Relaxed structures: Pnma LaScO3(111) on Pnma SnSe(100)

1 cell of LaScO3(111) on 4 of SnSe(100), with [10-1] along [010]; the film is strained by +2.2% and +1.2% in the plane and −1.1% along its normal. The learned potential PET-MAD placed the film on the substrate, for up to three pairs of terminations. DFT then relaxed up to 6 Å on each side of the interface, with the rest of the substrate held and the rest of the film rigid, and the same atoms of each slab alone.

The interface (20 La, 60 O, 20 Sc, 32 Se and 32 Sn atoms), relaxed in r2SCAN+rVV10:
164
Lattice="-8.2244 0 0 -4.1122 -9.2161 0 0 0 53.76" pbc="T T F"
Sn -9.268 -5.09 7.036
Sn -5.156 -5.09 7.036
Sn -5.156 -0.482 7.036
Sn -1.044 -0.482 7.036
Se -7.212 -6.946 7.341
Se -3.1 -6.946 7.341
Se -7.212 -2.338 7.341
Se -3.1 -2.338 7.341
Se -9.27 -4.641 9.738
Se -5.158 -4.641 9.738
Se -5.158 -0.033 9.738
Se -1.046 -0.033 9.738
Sn -11.327 -7.406 10.04
Sn -7.215 -7.406 10.04
Sn -7.215 -2.798 10.04
Sn -3.103 -2.798 10.04
Sn -9.252 -6.347 12.8
Sn -5.14 -6.347 12.8
Sn -5.14 -1.739 12.8
Sn -1.028 -1.739 12.8
Se -11.309 -9.128 13.136
Se -7.196 -9.128 13.136
Se -7.196 -4.519 13.136
Se -3.084 -4.519 13.136
Se -9.252 -6.824 15.525
Se -5.14 -6.824 15.525
Se -5.14 -2.216 15.525
Se -1.028 -2.216 15.525
Sn -11.309 -8.651 15.86
Sn -7.196 -8.651 15.86
Sn -7.196 -4.043 15.86
Sn -3.084 -4.043 15.86
Sn -9.252 -5.173 18.543
Sn -5.14 -5.173 18.543
Sn -5.14 -0.565 18.543
Sn -1.028 -0.565 18.543
Se -11.309 -7.001 18.878
Se -7.196 -7.001 18.878
Se -7.196 -2.393 18.878
Se -3.084 -2.393 18.878
Se -9.252 -4.697 21.268
Se -5.14 -4.697 21.268
Se -5.14 -0.089 21.268
Se -1.028 -0.089 21.268
Sn -11.309 -7.477 21.603
Sn -7.196 -7.477 21.603
Sn -7.196 -2.869 21.603
Sn -3.084 -2.869 21.603
Sn -5.23 -1.606 24.114
Sn -0.944 -1.702 24.325
Sn -9.296 -6.569 24.404
Se -7.179 -9.092 24.544
Sn -5.19 -6.483 24.474
Se -3.089 -4.658 24.535
Se -11.317 -9.097 24.689
Se -7.289 -4.601 24.665
Se -5.153 -2.361 26.81
Se -1.09 -2.26 27.042
Sn -3.055 -4.197 27.093
Sn -7.065 -8.592 27.198
Se -9.146 -6.791 27.166
Se -5.242 -6.655 27.208
Sn -7.229 -4.119 27.275
Sn -10.991 -8.489 28.406
La -3.888 -1.732 29.55
O -11.044 -6.877 29.837
O -5.729 -0.229 29.942
Sc -2.492 -4.87 30.243
O -4.553 -4.121 30.165
Sc -6.579 -4.613 30.341
O -6.703 -8.993 30.43
O -8.606 -5.17 30.505
O -2.185 -2.835 30.88
La -8.518 -7.544 31.141
La -4.44 -7.619 31.371
O -6.787 -3.103 31.577
O -6.189 -6.073 31.675
O -4.419 -1.42 31.88
Sc -6.421 -1.033 31.947
Sc -2.338 -0.996 32.068
O -2.803 -5.323 32.172
O -8.514 -0.71 32.329
O -10.359 -8.216 32.477
La -8.833 -3.747 32.7
La -4.474 -3.678 32.722
O -6.99 -8.51 33.165
O -8.558 -6.028 33.611
O -2.593 -2.386 33.603
Sc -10.595 -6.592 33.787
Sc -6.527 -6.557 33.769
O -4.441 -7.119 33.861
O -6.218 -1.53 33.981
O -5.932 -4.617 34.413
La -8.292 -0.192 34.781
La -4.31 -0.231 34.822
O -8.513 -3.12 35.046
O -2.596 -4.973 35.147
O -10.204 -7.902 35.343
Sc -6.453 -2.883 35.552
Sc -2.342 -2.885 35.553
O -6.814 -7.084 35.755
O -2.088 -0.794 35.955
O -4.394 -2.642 36.058
La -8.611 -5.541 36.249
La -4.605 -5.605 36.324
O -6.988 -1.157 36.695
O -6.782 -4.223 37.135
O -4.364 -7.866 37.2
Sc -10.531 -8.416 37.342
Sc -6.423 -8.416 37.341
O -8.477 -8.967 37.48
O -1.945 -3.4 37.545
O -9.964 -6.458 37.993
La -8.343 -2.078 38.435
La -4.124 -2.012 38.365
O -4.336 -4.97 38.628
O -6.642 -6.823 38.729
O -1.915 -0.535 38.925
Sc -6.389 -4.734 39.135
Sc -2.276 -4.733 39.135
O -10.86 -8.934 39.338
O -6.135 -2.644 39.538
O -8.441 -4.492 39.64
La -4.433 -7.391 39.831
La -8.652 -7.454 39.906
O -2.81 -3.007 40.277
O -10.829 -6.072 40.718
O -4.299 -0.5 40.783
Sc -6.357 -1.05 40.923
Sc -2.241 -1.05 40.925
O -5.992 -5.25 41.127
O -8.412 -1.601 41.063
O -5.786 -8.308 41.575
La -4.184 -3.921 41.983
La -8.17 -3.831 41.977
O -10.714 -8.639 42.301
O -8.395 -6.894 42.274
O -5.977 -2.387 42.471
Sc -10.453 -6.552 42.733
Sc -6.31 -6.567 42.706
O -2.588 -1.572 42.881
O -10.171 -4.484 43.112
O -4.277 -6.279 43.215
La -4.3 -0.027 43.327
La -0.334 -0.129 43.479
O -6.843 -4.859 43.818
O -6.469 -8.029 44.211
O -8.367 -2.333 44.26
O -4.26 -3.492 44.473
Sc -6.235 -2.858 44.528
Sc -2.274 -2.875 44.504
O -10.281 -6.941 44.846
O -5.89 -0.83 44.916
La -4.082 -5.6 45.474
La -8.084 -5.568 45.699
O -2.239 -1.195 45.787
Sc -10.221 -8.497 46.058
O -9.889 -4.016 46.144
Sc -6.36 -8.358 46.169
O -4.053 -8.825 46.324
O -6.92 -3.491 46.338
O -5.918 -6.4 46.441
O -8.329 -7.969 46.555
La -8.572 -2.06 46.739

The strained slab of Pnma LaScO3(111) alone (20 La, 60 O and 20 Sc atoms), relaxed in r2SCAN+rVV10:
100
Lattice="-8.2244 0 0 -4.1122 -9.2161 0 0 0 30.24" pbc="T T F"
La -4.16 -1.743 6.548
O -10.917 -6.768 6.864
O -4.583 -4.161 6.86
O -5.911 -0.446 7.018
O -6.972 -9.096 7.224
Sc -2.483 -4.82 7.196
O -8.548 -5.141 7.293
Sc -6.548 -4.668 7.37
O -2.242 -2.79 7.735
La -8.712 -7.58 7.911
La -4.251 -7.629 8.208
O -6.076 -6.098 8.609
O -6.748 -3.178 8.598
O -4.438 -1.521 8.876
Sc -6.461 -1.084 8.884
Sc -2.376 -0.986 8.932
O -2.743 -5.245 9.135
O -8.542 -0.737 9.227
O -10.379 -8.21 9.418
La -8.849 -3.732 9.678
La -4.46 -3.703 9.763
O -7.009 -8.531 10.071
O -2.558 -2.383 10.524
O -8.545 -5.999 10.555
Sc -10.58 -6.587 10.741
Sc -6.518 -6.604 10.664
O -4.417 -7.107 10.801
O -6.229 -1.516 10.954
O -5.927 -4.626 11.367
La -8.298 -0.181 11.699
La -4.309 -0.225 11.745
O -8.509 -3.114 11.981
O -2.592 -4.967 12.082
O -10.201 -7.896 12.278
Sc -6.45 -2.877 12.487
Sc -2.338 -2.879 12.488
O -6.81 -7.078 12.691
O -2.084 -0.788 12.891
O -4.39 -2.636 12.993
La -8.607 -5.535 13.184
La -4.601 -5.599 13.259
O -6.984 -1.151 13.63
O -4.361 -7.86 14.135
O -6.778 -4.217 14.07
Sc -10.527 -8.41 14.277
Sc -6.419 -8.41 14.276
O -8.474 -8.961 14.415
O -1.941 -3.394 14.48
O -9.96 -6.452 14.928
La -4.12 -2.006 15.301
La -8.34 -2.072 15.37
O -4.332 -4.964 15.563
O -6.639 -6.817 15.665
O -1.911 -0.529 15.861
Sc -6.385 -4.729 16.07
Sc -2.272 -4.727 16.07
O -10.857 -8.928 16.273
O -6.131 -2.638 16.473
O -8.437 -4.486 16.575
La -8.648 -7.449 16.841
La -4.43 -7.385 16.767
O -2.807 -3.001 17.212
O -10.825 -6.066 17.653
O -4.295 -0.494 17.718
Sc -6.354 -1.044 17.858
Sc -2.238 -1.044 17.86
O -8.409 -1.595 17.998
O -5.988 -5.244 18.062
O -5.783 -8.302 18.511
La -4.18 -3.915 18.918
La -8.166 -3.826 18.912
O -10.71 -8.633 19.236
O -8.392 -6.888 19.209
O -5.973 -2.381 19.406
Sc -6.306 -6.562 19.641
Sc -10.45 -6.546 19.668
O -2.585 -1.566 19.816
O -10.167 -4.479 20.047
O -4.273 -6.273 20.15
La -4.297 -0.021 20.262
La -0.33 -0.123 20.414
O -6.84 -4.853 20.753
O -6.465 -8.023 21.146
O -8.364 -2.327 21.196
O -4.256 -3.487 21.409
Sc -2.27 -2.869 21.439
Sc -6.232 -2.852 21.463
O -10.277 -6.935 21.781
O -5.887 -0.824 21.851
La -4.078 -5.595 22.41
La -8.08 -5.562 22.634
O -2.236 -1.19 22.722
Sc -10.217 -8.491 22.993
Sc -6.356 -8.352 23.104
O -9.885 -4.01 23.079
O -4.049 -8.819 23.26
O -6.917 -3.485 23.273
O -5.915 -6.394 23.376
O -8.325 -7.963 23.49
La -8.569 -2.054 23.675

The interface (20 La, 60 O, 20 Sc, 32 Se and 32 Sn atoms), relaxed in r2SCAN+rVV10:
164
Lattice="-8.2244 0 0 -4.1122 -9.2161 0 0 0 53.76" pbc="T T F"
Sn -9.268 -5.09 7.004
Sn -5.156 -5.09 7.004
Sn -5.156 -0.482 7.004
Sn -1.044 -0.482 7.004
Se -7.212 -6.946 7.309
Se -3.1 -6.946 7.309
Se -7.212 -2.338 7.309
Se -3.1 -2.338 7.309
Se -9.27 -4.641 9.706
Se -5.158 -4.641 9.706
Se -5.158 -0.033 9.706
Se -1.046 -0.033 9.706
Sn -11.327 -7.406 10.008
Sn -7.215 -7.406 10.008
Sn -7.215 -2.798 10.008
Sn -3.103 -2.798 10.008
Sn -9.252 -6.347 12.768
Sn -5.14 -6.347 12.768
Sn -5.14 -1.739 12.768
Sn -1.028 -1.739 12.768
Se -11.309 -9.128 13.103
Se -7.196 -9.128 13.103
Se -7.196 -4.519 13.103
Se -3.084 -4.519 13.103
Se -9.252 -6.824 15.493
Se -5.14 -6.824 15.493
Se -5.14 -2.216 15.493
Se -1.028 -2.216 15.493
Sn -11.309 -8.651 15.828
Sn -7.196 -8.651 15.828
Sn -7.196 -4.043 15.828
Sn -3.084 -4.043 15.828
Sn -9.252 -5.173 18.511
Sn -5.14 -5.173 18.511
Sn -5.14 -0.565 18.511
Sn -1.028 -0.565 18.511
Se -11.309 -7.001 18.846
Se -7.196 -7.001 18.846
Se -7.196 -2.393 18.846
Se -3.084 -2.393 18.846
Se -9.252 -4.697 21.236
Se -5.14 -4.697 21.236
Se -5.14 -0.089 21.236
Se -1.028 -0.089 21.236
Sn -11.309 -7.477 21.571
Sn -7.196 -7.477 21.571
Sn -7.196 -2.869 21.571
Sn -3.084 -2.869 21.571
Sn -5.207 -6.2 24.07
Sn -9.146 -6.305 24.254
Sn -5.158 -1.954 24.348
Se -3.042 -4.476 24.503
Sn -1.043 -1.901 24.497
Se -7.186 -0.052 24.524
Se -7.19 -4.479 24.645
Se -3.135 -0.008 24.609
Se -5.127 -6.93 26.773
Se -9.284 -6.844 26.968
Sn -11.26 -8.751 27.076
Se -4.99 -2.183 27.111
Sn -7.233 -8.71 27.214
Sn -2.951 -4.042 27.176
Se -1.139 -2.077 27.264
Sn -6.861 -3.807 28.367
La -4.001 -6.314 29.575
O -6.822 -2.195 29.822
O -5.741 -4.799 29.961
O -4.459 -0.42 30.135
Sc -6.468 -0.101 30.224
Sc -6.608 -9.101 30.277
O -4.517 -8.933 30.343
O -2.731 -4.283 30.346
O -10.492 -7.271 30.698
La -4.518 -2.766 30.915
La -8.826 -2.79 30.982
O -6.798 -7.556 31.435
O -2.467 -1.42 31.597
Sc -10.467 -5.553 31.937
Sc -6.489 -5.544 31.866
O -8.478 -4.925 31.906
O -4.38 -6.017 32.114
O -6.362 -0.487 32.175
O -5.933 -3.575 32.599
La -4.247 -8.289 32.845
La -8.466 -8.412 32.969
O -8.518 -2.157 33.238
O -2.612 -3.906 33.253
O -10.137 -6.842 33.529
Sc -6.487 -1.849 33.72
Sc -2.314 -1.847 33.712
O -6.771 -6.05 33.888
O -6.185 -8.994 34.094
O -4.382 -1.548 34.08
La -4.596 -4.596 34.432
La -8.575 -4.517 34.418
O -6.985 -0.123 34.854
O -4.365 -6.832 35.336
O -6.782 -3.189 35.271
Sc -10.531 -7.382 35.478
Sc -6.423 -7.382 35.477
O -8.478 -7.933 35.616
O -1.945 -2.366 35.681
O -9.964 -5.424 36.129
La -4.124 -0.978 36.501
La -8.344 -1.044 36.571
O -4.336 -3.936 36.764
O -6.643 -5.789 36.865
O -6.027 -8.717 37.062
Sc -6.389 -3.7 37.271
Sc -2.276 -3.699 37.27
O -10.861 -7.9 37.474
O -6.135 -1.61 37.674
O -8.441 -3.458 37.776
La -8.652 -6.42 38.042
La -4.434 -6.357 37.968
O -2.811 -1.973 38.413
O -8.412 -8.682 38.919
O -2.605 -5.038 38.853
Sc -6.358 -0.016 39.059
Sc -2.242 -0.016 39.061
O -8.413 -0.567 39.199
O -5.992 -4.216 39.263
O -5.787 -7.274 39.711
La -8.171 -2.828 40.084
La -4.166 -2.894 40.153
O -8.383 -5.786 40.346
O -10.69 -7.639 40.448
O -5.962 -1.351 40.644
Sc -10.436 -5.55 40.853
Sc -6.323 -5.549 40.853
O -2.571 -0.534 41.056
O -1.958 -3.46 41.256
O -4.264 -5.307 41.359
La -8.481 -8.207 41.55
La -4.475 -8.27 41.625
O -6.864 -3.801 41.956
O -6.533 -6.94 42.367
O -8.354 -1.319 42.522
Sc -2.195 -1.841 42.599
O -4.233 -2.45 42.735
Sc -6.251 -1.822 42.675
O -10.209 -6.035 42.807
O -9.871 -9.105 43.242
La -8.317 -4.723 43.566
La -3.915 -4.692 43.653
O -2.375 -0.239 43.943
O -4.222 -7.717 44.095
O -1.809 -3.196 44.196
Sc -10.39 -7.446 44.394
Sc -6.305 -7.347 44.424
O -8.328 -6.89 44.461
O -6.016 -5.256 44.726
O -6.714 -2.339 44.712
La -8.519 -0.794 45.144
La -4.006 -0.828 45.493
O -10.549 -5.638 45.607
Sc -6.219 -3.758 45.952
O -4.222 -3.275 46.032
O -9.903 -8.535 46.114
Sc -2.073 -3.616 46.137
O -6.841 -7.99 46.311
O -8.186 -4.273 46.476
O -1.862 -1.664 46.473
La -8.596 -6.676 46.77

The strained slab of Pnma LaScO3(111) alone (20 La, 60 O and 20 Sc atoms), relaxed in r2SCAN+rVV10:
100
Lattice="-8.2244 0 0 -4.1122 -9.2161 0 0 0 30.24" pbc="T T F"
La -4.186 -6.365 6.547
O -4.42 -0.434 6.737
O -6.838 -2.017 6.843
O -4.586 -8.84 6.959
O -5.82 -4.936 6.962
Sc -6.399 -0.064 7.126
Sc -6.635 -9.143 7.233
O -2.877 -4.4 7.15
O -10.544 -7.235 7.541
La -4.663 -2.849 7.629
La -8.667 -2.812 7.84
O -6.835 -7.598 8.382
O -2.474 -1.462 8.462
Sc -6.52 -5.568 8.77
Sc -10.494 -5.539 8.794
O -8.506 -4.936 8.811
O -4.394 -6.071 9.054
O -6.268 -0.411 9.086
O -5.942 -3.562 9.476
La -4.198 -8.288 9.823
La -8.44 -8.386 9.974
O -8.485 -2.115 10.101
O -2.601 -3.923 10.17
O -10.162 -6.84 10.425
Sc -2.308 -1.868 10.574
Sc -6.449 -1.847 10.605
O -6.794 -6.054 10.821
O -6.15 -9.002 11.011
O -4.361 -1.545 11.02
La -4.594 -4.585 11.326
La -8.58 -4.501 11.317
O -6.962 -0.11 11.747
O -4.345 -6.824 12.239
O -6.763 -3.181 12.174
Sc -10.512 -7.374 12.381
Sc -6.404 -7.374 12.38
O -8.459 -7.925 12.519
O -1.926 -2.358 12.583
O -9.945 -5.416 13.032
La -4.105 -0.97 13.404
La -8.325 -1.036 13.474
O -4.317 -3.928 13.667
O -6.624 -5.781 13.768
O -6.008 -8.71 13.964
Sc -6.37 -3.692 14.174
Sc -2.257 -3.691 14.173
O -10.842 -7.892 14.377
O -6.116 -1.602 14.577
O -8.422 -3.45 14.679
La -8.633 -6.412 14.945
La -4.415 -6.349 14.87
O -2.791 -1.965 15.316
O -8.392 -8.674 15.821
O -2.586 -5.031 15.756
Sc -6.338 -0.008 15.962
Sc -2.222 -0.008 15.963
O -8.393 -0.559 16.101
O -5.973 -4.208 16.166
O -5.768 -7.266 16.614
La -8.152 -2.82 16.987
La -4.147 -2.886 17.056
O -8.364 -5.778 17.249
O -10.671 -7.631 17.351
O -5.943 -1.343 17.547
Sc -10.417 -5.542 17.756
Sc -6.304 -5.541 17.756
O -2.552 -0.526 17.959
O -1.939 -3.452 18.159
O -4.244 -5.3 18.261
La -4.455 -8.262 18.527
La -8.461 -8.199 18.453
O -6.844 -3.793 18.859
O -6.514 -6.932 19.27
O -8.334 -1.311 19.425
Sc -2.175 -1.833 19.502
O -4.213 -2.442 19.638
Sc -6.231 -1.814 19.578
O -10.189 -6.027 19.71
O -9.851 -9.097 20.145
La -8.298 -4.715 20.469
La -3.896 -4.684 20.556
O -2.355 -0.231 20.845
O -4.203 -7.709 20.998
O -1.79 -3.188 21.098
Sc -10.371 -7.438 21.296
Sc -6.286 -7.339 21.327
O -8.309 -6.882 21.364
O -5.996 -5.248 21.628
O -6.695 -2.331 21.615
La -8.499 -0.786 22.047
La -3.987 -0.82 22.396
O -10.53 -5.63 22.51
Sc -6.199 -3.75 22.855
O -4.202 -3.267 22.934
O -9.884 -8.527 23.017
Sc -2.054 -3.608 23.04
O -6.822 -7.982 23.214
O -8.167 -4.265 23.379
O -1.843 -1.656 23.376
La -8.577 -6.669 23.672
